Crystal record: CsRb2Au3SbAs (R3m)

CsRb2Au3SbAs was modelled from CsRb2Au3As2 (R-3m; itself a constructed crystal) by replacing 50% of the As by Sb in an ordered pattern.

HSE06: hybrid DFT (VASP), gave the structure
r2SCAN: meta-GGA DFT (VASP), relaxed for itself
PET-OMat-S: machine-learned potential, relaxed for itself
OFR2: meta-GGA DFT (VASP), relaxed for itself

Computing times, on virtual CPUs of a shared Intel Xeon server
Method | k-points | One run
HSE06 (VASP) | 2×2×2 | not given
r2SCAN (VASP) | 5×5×5 | not given
OFR2 (VASP) | 5×5×5 | not given
r2SCAN+D3(BJ) (GPAW) | 5×5×5 | 8.2 min on 4 CPUs
DD-RSH-CAM (VASP) | 3×3×3 | not given
PET-OMat-S | n/a | under 1 s on 1 CPU
One run is the wall time to compute the 8-atom cell from scratch, at fixed geometry with those k-points, plus any analysis of its bands, orbitals and charges, which differs between methods. One run of DD-RSH-CAM (VASP) leaves out the run for its permittivity. Semilocal runs correct the energies, forces and stresses of HSE06 (VASP) for a coarse k-mesh, and a single run's time leaves them out.

Spin-orbit coupling is left out of the properties listed below, though the crystal holds Sb. OFR2 is an orbital-free form of r2SCAN, made for metals, which takes the density's Laplacian in place of the kinetic energy density. OFR2 typically makes a semiconductor's gap 1.0 eV too narrow. The HSE06 k-mesh is coarse, which can put its gap about 0.1 eV off.

Trigonal, R3m (No. 160, hexagonal axes), with a = 6.620 Å, c = 21.394 Å
Sb 3a (0, 0, 0.7539)
As 3a (0, 0, 0.2488)
Rb 3a (0, 0, 0.5821), 3a (0, 0, 0.4126)
Cs 3a (0, 0, 0.9967)
Au 9b (0.3181, 0.1590, 0.1687)

Band gap (eV): HSE06 gives 1.75, r2SCAN gives 1.43, OFR2 gives 1.24
Formation energy (eV/atom): HSE06 gives −0.542, r2SCAN gives −0.596, PET-OMat-S gives −0.507, OFR2 gives −0.513
Volume per atom (Å³): HSE06 gives 33.83, r2SCAN gives 33.11, PET-OMat-S gives 34.86, OFR2 gives 31.69
Bulk modulus (GPa): HSE06 gives 18, r2SCAN gives 20, PET-OMat-S gives 16
Harmonic-mean electron mass (m_e): OFR2 gives 0.318
Harmonic-mean hole mass (m_e): r2SCAN gives 0.56, OFR2 gives 0.55
Shear modulus (GPa): HSE06 gives 7, r2SCAN gives 9, PET-OMat-S gives 5
Debye temperature from elasticity (K): HSE06 gives 109, r2SCAN gives 117, PET-OMat-S gives 90

In HSE06 the valence edge is mainly Sb p, As p and Au d.

At 0 K, PBEsol in the program VASP finds no imaginary vibration at the zone centre.